Relaxed structures from a DFT study of Al on Si's site at the Lomer edge dislocation in Si (Fd-3m)

They can include metastable forms and reference structures, such as a clean host or a free molecule. Learned potentials proposed many of the starting structures, and made any amorphous part.

The defect in the dipole's cell (AlSi559, charge +1), relaxed in r2SCAN:
560
Lattice="19.118 -19.3038 -1.9265 19.1181 19.3038 1.9234 0 0 15.3992" pbc="T T T"
Si 19.204 -17.251 -0.002
Si 21.216 -15.866 -0.003
Si 17.395 -15.838 0.001
Si 15.896 -11.683 -0.003
Si 19.631 -11.738 -0.003
Si 23.471 -11.731 -0.003
Si 12.127 -11.561 -0.002
Si 25.449 -10.366 -0.003
Si 10.196 -10.293 0
Si 14.053 -10.294 -0.001
Si 17.784 -10.319 -0.003
Si 21.553 -10.343 -0.003
Si 8.271 -6.472 0
Si 12.111 -6.471 -0.001
Si 15.822 -6.306 -0.002
Si 19.53 -6.19 -0.003
Si 23.403 -6.161 -0.003
Si 27.36 -6.042 0.015
Si 31.27 -6.043 0.015
Si 10.192 -5.235 0
Si 6.488 -5.02 0.001
Si 13.896 -5.018 -0.001
Si 17.579 -4.809 -0.002
Si 21.398 -4.802 -0.004
Si 25.296 -4.736 -0.009
Si 33.333 -4.738 -0.009
Si 29.315 -4.602 0.024
Si 9 -1.241 0
Si 11.38 -1.241 0
Si 5.414 -0.762 0
Si 14.967 -0.76 -0.001
Si 1.548 -0.707 0
Si 18.838 -0.706 -0.002
Si 22.715 -0.666 -0.004
Si 35.914 -0.667 -0.005
Si 26.626 -0.536 -0.008
Si 32.008 -0.537 -0.009
Si 18.847 -18.594 1.922
Si 17.586 -14.485 1.925
Si 21.398 -14.496 1.922
Si 19.534 -13.105 1.923
Si 23.396 -13.134 1.922
Si 15.826 -12.996 1.922
Si 10.192 -9.013 1.924
Si 14.049 -9.01 1.923
Si 17.783 -8.982 1.922
Si 21.554 -8.952 1.922
Si 25.447 -8.941 1.929
Si 29.314 -8.926 1.924
Si 8.261 -7.746 1.925
Si 12.127 -7.745 1.925
Si 15.895 -7.619 1.923
Si 19.629 -7.559 1.922
Si 23.472 -7.567 1.921
Si 27.366 -7.492 1.924
Si 10.19 -3.99 1.925
Si 6.583 -3.719 1.926
Si 13.798 -3.718 1.923
Si 17.381 -3.453 1.922
Si 21.214 -3.431 1.921
Si 25.166 -3.342 1.918
Si 33.464 -3.345 1.918
Si 29.317 -3.136 1.926
Si 8.503 -2.474 1.925
Si 11.878 -2.473 1.925
Si 4.986 -2.094 1.925
Si 15.398 -2.091 1.924
Si 19.199 -2.048 1.923
Si 23.062 -2.019 1.92
Si 35.568 -2.02 1.92
Si 27.063 -1.895 1.912
Si 31.571 -1.896 1.911
Si 7.94 1.899 1.925
Si 12.444 1.899 1.925
Si 3.942 2.023 1.925
Si 16.444 2.022 1.925
Si 20.305 2.051 1.924
Si 24.097 2.1 1.929
Si 34.536 2.102 1.927
Si 27.633 2.467 1.917
Si 31.002 2.468 1.916
Si 10.191 3.115 1.924
Si 6.044 3.347 1.924
Si 14.341 3.345 1.925
Si 18.292 3.435 1.925
Si 22.12 3.462 1.929
Si 25.712 3.714 1.924
Si 32.924 3.715 1.92
Si 29.318 3.988 1.922
Si 8.259 7.487 1.924
Si 12.13 7.486 1.924
Si 16.036 7.57 1.924
Si 19.876 7.562 1.925
Si 23.611 7.618 1.924
Si 27.379 7.742 1.922
Si 10.194 8.931 1.923
Si 14.058 8.936 1.923
Si 17.954 8.957 1.924
Si 21.724 8.982 1.925
Si 25.457 9.008 1.924
Si 23.68 12.995 1.924
Si 16.107 13.14 1.924
Si 19.976 13.11 1.925
Si 18.111 14.498 1.923
Si 21.927 14.49 1.924
Si 19.2 -17.253 3.847
Si 21.213 -15.868 3.846
Si 17.388 -15.845 3.847
Si 15.895 -11.683 3.847
Si 19.632 -11.737 3.847
Si 23.468 -11.735 3.85
Si 12.127 -11.56 3.848
Si 10.197 -10.293 3.849
Si 14.053 -10.294 3.849
Si 17.784 -10.319 3.847
Si 21.553 -10.343 3.847
Si 8.27 -6.471 3.85
Si 12.111 -6.471 3.849
Si 15.822 -6.306 3.847
Si 19.531 -6.19 3.846
Si 23.4 -6.164 3.846
Si 27.355 -6.036 3.845
Si 31.275 -6.038 3.846
Si 10.192 -5.234 3.85
Si 13.897 -5.018 3.849
Si 17.58 -4.809 3.847
Si 21.399 -4.802 3.846
Si 25.293 -4.738 3.845
Si 33.336 -4.74 3.845
Si 9 -1.241 3.849
Si 11.38 -1.241 3.85
Si 5.411 -0.762 3.85
Si 14.969 -0.761 3.848
Si 1.543 -0.709 3.849
Si 18.843 -0.707 3.848
Si 22.723 -0.669 3.846
Si 35.906 -0.67 3.845
Si 26.668 -0.554 3.842
Si 31.966 -0.554 3.841
Si 7.543 0.549 3.849
Si 12.838 0.549 3.849
Si 3.602 0.67 3.849
Si 16.783 0.67 3.849
Si 20.664 0.709 3.849
Si 24.538 0.763 3.848
Si 34.097 0.764 3.845
Si 28.127 1.237 3.845
Si 30.509 1.237 3.845
Si 10.193 4.576 3.849
Si 6.171 4.744 3.849
Si 14.215 4.742 3.85
Si 18.109 4.805 3.85
Si 25.611 5.015 3.848
Si 33.019 5.017 3.845
Si 29.315 5.232 3.847
Si 8.231 6.039 3.849
Si 12.155 6.038 3.849
Si 16.109 6.167 3.849
Si 23.686 6.305 3.85
Si 27.396 6.469 3.848
Si 31.237 6.47 3.847
Si 17.954 10.348 3.849
Si 21.723 10.319 3.85
Si 25.454 10.293 3.848
Si 16.037 11.734 3.848
Si 19.879 11.741 3.849
Si 23.612 11.682 3.849
Si 22.12 15.847 3.849
Si 18.294 15.869 3.848
Si 20.308 17.253 3.847
Si 25.445 -10.373 3.851
Si 6.488 -5.019 3.85
Si 29.315 -4.566 3.854
Si 21.923 4.814 3.852
Si 19.975 6.195 3.851
Si 14.062 10.361 3.855
Si 12.143 11.811 3.851
Si 18.847 -18.594 5.773
Si 17.586 -14.486 5.769
Si 21.395 -14.499 5.772
Si 19.533 -13.106 5.77
Si 23.393 -13.139 5.772
Si 15.826 -12.997 5.772
Si 10.192 -9.013 5.774
Si 14.049 -9.01 5.773
Si 17.784 -8.982 5.771
Si 21.554 -8.952 5.772
Si 25.451 -8.934 5.772
Si 29.314 -8.925 5.772
Si 8.261 -7.745 5.775
Si 12.127 -7.745 5.775
Si 15.896 -7.619 5.773
Si 19.629 -7.558 5.772
Si 23.472 -7.567 5.772
Si 27.376 -7.48 5.772
Si 10.19 -3.99 5.774
Si 6.582 -3.719 5.775
Si 13.798 -3.718 5.773
Si 17.382 -3.454 5.772
Si 21.215 -3.432 5.771
Si 25.168 -3.343 5.771
Si 33.463 -3.346 5.772
Si 29.317 -3.118 5.772
Si 8.503 -2.474 5.774
Si 11.878 -2.473 5.775
Si 4.985 -2.094 5.775
Si 15.398 -2.091 5.774
Si 19.201 -2.049 5.774
Si 23.064 -2.019 5.772
Si 35.566 -2.021 5.771
Si 27.065 -1.896 5.772
Si 31.568 -1.896 5.772
Si 7.939 1.898 5.774
Si 12.444 1.898 5.774
Si 3.94 2.022 5.774
Si 16.446 2.021 5.774
Si 20.308 2.049 5.773
Si 24.109 2.09 5.773
Si 34.523 2.093 5.771
Si 27.631 2.468 5.772
Si 31.004 2.469 5.771
Si 10.191 3.114 5.774
Si 6.043 3.345 5.773
Si 14.341 3.344 5.774
Si 18.294 3.433 5.774
Si 22.126 3.455 5.775
Si 25.712 3.715 5.774
Si 32.923 3.717 5.77
Si 29.318 3.988 5.772
Si 8.258 7.485 5.775
Si 12.13 7.484 5.775
Si 16.039 7.566 5.777
Si 19.876 7.563 5.775
Si 23.612 7.618 5.774
Si 27.38 7.743 5.772
Si 10.194 8.929 5.774
Si 14.061 8.929 5.777
Si 17.954 8.957 5.774
Si 21.725 8.981 5.775
Si 25.458 9.009 5.773
Si 23.68 12.996 5.774
Si 16.11 13.136 5.773
Si 19.975 13.11 5.774
Si 18.11 14.498 5.773
Si 21.925 14.49 5.774
Si 19.203 -17.252 7.698
Si 21.215 -15.868 7.697
Si 17.395 -15.839 7.693
Si 15.896 -11.683 7.697
Si 19.631 -11.739 7.696
Si 23.468 -11.736 7.694
Si 12.127 -11.561 7.698
Si 25.445 -10.373 7.694
Si 10.196 -10.293 7.699
Si 14.053 -10.294 7.698
Si 17.784 -10.319 7.696
Si 21.552 -10.344 7.697
Si 8.27 -6.471 7.699
Si 12.111 -6.471 7.699
Si 15.823 -6.306 7.697
Si 19.53 -6.19 7.696
Si 23.4 -6.164 7.697
Si 27.355 -6.036 7.698
Si 31.275 -6.038 7.699
Si 10.192 -5.234 7.7
Si 6.488 -5.02 7.7
Si 13.897 -5.018 7.698
Si 17.58 -4.809 7.698
Si 21.399 -4.803 7.697
Si 25.293 -4.738 7.699
Si 33.336 -4.74 7.699
Si 29.315 -4.566 7.69
Si 9 -1.241 7.699
Si 11.38 -1.241 7.7
Si 5.411 -0.762 7.699
Si 14.969 -0.761 7.698
Si 1.543 -0.709 7.699
Si 18.843 -0.707 7.698
Si 22.723 -0.669 7.698
Si 35.906 -0.67 7.697
Si 26.668 -0.554 7.703
Si 31.966 -0.554 7.702
Si 7.543 0.55 7.699
Si 12.838 0.549 7.699
Si 3.602 0.67 7.699
Si 16.784 0.67 7.699
Si 20.664 0.709 7.699
Si 24.538 0.763 7.699
Si 34.097 0.764 7.696
Si 28.127 1.237 7.698
Si 30.509 1.237 7.698
Si 10.193 4.574 7.699
Si 6.17 4.742 7.698
Si 14.216 4.74 7.699
Si 18.111 4.802 7.699
Si 21.923 4.814 7.696
Si 25.611 5.014 7.699
Si 33.018 5.016 7.696
Si 29.315 5.231 7.697
Si 8.231 6.037 7.699
Si 12.155 6.036 7.699
Si 16.113 6.162 7.699
Si 19.976 6.194 7.698
Si 23.686 6.304 7.699
Si 27.396 6.469 7.697
Si 31.237 6.469 7.696
Si 17.954 10.347 7.699
Si 21.723 10.319 7.699
Si 25.454 10.293 7.698
Si 14.058 10.368 7.699
Si 16.037 11.734 7.699
Si 19.878 11.741 7.699
Si 23.611 11.682 7.699
Si 12.133 11.823 7.699
Si 22.119 15.846 7.699
Si 18.292 15.868 7.699
Si 20.306 17.253 7.698
Si 18.851 -18.594 9.623
Si 17.585 -14.487 9.621
Si 21.398 -14.496 9.622
Si 19.533 -13.106 9.622
Si 23.396 -13.134 9.622
Si 15.826 -12.997 9.622
Si 10.192 -9.014 9.624
Si 14.049 -9.01 9.623
Si 17.783 -8.982 9.621
Si 21.553 -8.952 9.621
Si 25.447 -8.941 9.615
Si 29.314 -8.926 9.62
Si 8.261 -7.746 9.624
Si 12.127 -7.745 9.624
Si 15.895 -7.619 9.623
Si 19.629 -7.559 9.621
Si 23.472 -7.567 9.623
Si 27.366 -7.492 9.62
Si 10.19 -3.99 9.624
Si 6.583 -3.719 9.625
Si 13.798 -3.718 9.623
Si 17.381 -3.453 9.621
Si 21.214 -3.431 9.622
Si 25.166 -3.342 9.625
Si 33.465 -3.345 9.626
Si 29.317 -3.136 9.618
Si 8.503 -2.474 9.624
Si 11.878 -2.473 9.624
Si 4.985 -2.094 9.625
Si 15.398 -2.091 9.623
Si 19.199 -2.048 9.624
Si 23.062 -2.019 9.624
Si 35.568 -2.02 9.623
Si 27.063 -1.896 9.633
Si 31.571 -1.896 9.632
Si 7.939 1.898 9.624
Si 12.444 1.898 9.624
Si 3.941 2.023 9.624
Si 16.444 2.022 9.624
Si 20.305 2.05 9.623
Si 24.097 2.1 9.617
Si 34.535 2.102 9.615
Si 27.633 2.467 9.627
Si 31.002 2.468 9.626
Si 10.191 3.114 9.624
Si 6.044 3.346 9.623
Si 14.341 3.344 9.625
Si 18.293 3.433 9.625
Si 22.12 3.462 9.621
Si 25.712 3.714 9.624
Si 32.924 3.715 9.621
Si 29.318 3.988 9.622
Si 8.258 7.485 9.623
Si 12.13 7.484 9.622
Si 16.039 7.565 9.621
Si 19.877 7.561 9.624
Si 23.612 7.617 9.624
Si 27.379 7.742 9.622
Si 10.194 8.929 9.624
Si 14.062 8.929 9.62
Si 17.955 8.956 9.624
Si 21.725 8.981 9.624
Si 25.458 9.008 9.623
Si 23.68 12.995 9.624
Si 16.11 13.136 9.624
Si 19.975 13.11 9.624
Si 18.11 14.498 9.624
Si 21.925 14.49 9.624
Si 19.204 -17.25 11.547
Si 21.216 -15.866 11.547
Si 17.391 -15.842 11.546
Si 15.896 -11.683 11.546
Si 19.632 -11.738 11.546
Si 23.471 -11.731 11.547
Si 12.127 -11.561 11.548
Si 25.449 -10.366 11.548
Si 10.197 -10.293 11.549
Si 14.053 -10.294 11.548
Si 17.784 -10.319 11.546
Si 21.553 -10.343 11.547
Si 8.27 -6.471 11.549
Si 12.111 -6.471 11.548
Si 15.822 -6.306 11.547
Si 19.53 -6.19 11.546
Si 23.403 -6.161 11.546
Si 27.36 -6.042 11.529
Si 31.27 -6.043 11.53
Si 10.192 -5.234 11.549
Si 6.488 -5.02 11.55
Si 13.896 -5.018 11.548
Si 17.579 -4.809 11.547
Si 21.398 -4.802 11.547
Si 29.315 -4.602 11.52
Si 9 -1.241 11.549
Si 11.38 -1.241 11.549
Si 5.414 -0.762 11.549
Si 14.967 -0.761 11.548
Si 1.548 -0.707 11.549
Si 18.838 -0.706 11.547
Si 22.715 -0.666 11.548
Si 35.914 -0.667 11.547
Si 7.545 0.55 11.549
Si 12.837 0.55 11.549
Si 3.605 0.671 11.549
Si 16.781 0.67 11.549
Si 20.659 0.709 11.549
Si 24.522 0.776 11.537
Si 34.112 0.777 11.535
Si 28.124 1.226 11.548
Si 30.512 1.226 11.548
Si 10.193 4.576 11.549
Si 6.171 4.744 11.548
Si 14.215 4.742 11.549
Si 18.108 4.805 11.549
Si 21.923 4.813 11.549
Si 25.61 5.013 11.549
Si 33.019 5.016 11.546
Si 29.315 5.231 11.547
Si 8.231 6.039 11.549
Si 12.154 6.038 11.549
Si 16.109 6.167 11.549
Si 19.976 6.194 11.55
Si 23.686 6.304 11.549
Si 27.396 6.468 11.547
Si 31.237 6.469 11.546
Si 17.955 10.347 11.549
Si 21.723 10.319 11.549
Si 25.454 10.292 11.548
Si 14.062 10.361 11.542
Si 16.037 11.734 11.55
Si 19.879 11.741 11.549
Si 23.612 11.682 11.548
Si 12.143 11.811 11.546
Si 22.12 15.847 11.549
Si 18.294 15.869 11.549
Si 20.308 17.253 11.548
Si 25.296 -4.736 11.553
Si 33.333 -4.738 11.553
Si 26.626 -0.536 11.552
Si 32.007 -0.537 11.551
Si 18.852 -18.593 13.472
Si 17.585 -14.487 13.472
Si 21.398 -14.496 13.472
Si 19.533 -13.106 13.472
Si 23.396 -13.134 13.472
Si 15.827 -12.997 13.471
Si 10.192 -9.013 13.473
Si 14.049 -9.01 13.472
Si 17.784 -8.981 13.471
Si 21.555 -8.951 13.471
Si 25.456 -8.928 13.472
Si 29.313 -8.921 13.472
Si 8.261 -7.746 13.474
Si 12.127 -7.745 13.474
Si 15.896 -7.619 13.473
Si 19.63 -7.558 13.471
Si 23.473 -7.565 13.472
Si 27.379 -7.473 13.472
Si 10.19 -3.991 13.474
Si 6.585 -3.719 13.475
Si 13.796 -3.718 13.473
Si 17.374 -3.454 13.471
Si 21.198 -3.431 13.471
Si 25.142 -3.322 13.471
Si 33.489 -3.325 13.472
Al 29.318 -3.071 13.472
Si 8.505 -2.474 13.474
Si 11.877 -2.473 13.475
Si 4.99 -2.094 13.474
Si 15.394 -2.091 13.473
Si 19.19 -2.048 13.473
Si 23.043 -2.024 13.472
Si 35.587 -2.026 13.471
Si 27.009 -1.864 13.472
Si 31.624 -1.865 13.471
Si 7.94 1.899 13.474
Si 12.443 1.899 13.474
Si 3.942 2.024 13.474
Si 16.444 2.022 13.474
Si 20.304 2.051 13.473
Si 24.101 2.095 13.473
Si 34.531 2.098 13.47
Si 27.634 2.466 13.471
Si 31.001 2.466 13.471
Si 10.191 3.115 13.474
Si 6.045 3.347 13.473
Si 14.34 3.345 13.475
Si 18.292 3.435 13.475
Si 22.123 3.458 13.475
Si 25.713 3.712 13.473
Si 32.923 3.714 13.47
Si 29.318 3.988 13.472
Si 8.259 7.487 13.473
Si 12.13 7.486 13.473
Si 16.035 7.57 13.474
Si 19.876 7.562 13.474
Si 23.611 7.618 13.474
Si 27.379 7.742 13.472
Si 10.194 8.931 13.474
Si 14.058 8.936 13.474
Si 17.954 8.956 13.474
Si 21.724 8.982 13.475
Si 25.457 9.008 13.473
Si 23.68 12.995 13.473
Si 16.107 13.14 13.474
Si 19.976 13.11 13.473
Si 18.111 14.498 13.474
Si 21.927 14.49 13.474
Si 12.837 0.55 15.399
Si 7.545 0.55 15.399
Si 3.605 0.671 15.399
Si 16.781 0.671 15.399
Si 20.659 0.709 15.399
Si 24.522 0.776 15.409
Si 34.112 0.777 15.406
Si 28.124 1.226 15.395
Si 30.512 1.226 15.395
Si 10.193 4.576 15.399
Si 6.171 4.744 15.398
Si 14.215 4.742 15.399
Si 18.108 4.805 15.399
Si 21.923 4.813 15.399
Si 25.611 5.013 15.397
Si 33.019 5.016 15.394
Si 29.315 5.231 15.396
Si 8.231 6.04 15.398
Si 12.154 6.039 15.399
Si 16.109 6.167 15.399
Si 19.976 6.194 15.4
Si 23.686 6.304 15.399
Si 27.396 6.468 15.397
Si 31.237 6.469 15.396
Si 17.953 10.349 15.399
Si 21.722 10.319 15.399
Si 25.454 10.293 15.398
Si 14.053 10.374 15.398
Si 16.035 11.736 15.399
Si 19.877 11.741 15.399
Si 23.611 11.682 15.399
Si 12.13 11.83 15.398
Si 22.127 15.846 15.398
Si 18.31 15.87 15.398
Si 20.317 17.254 15.397
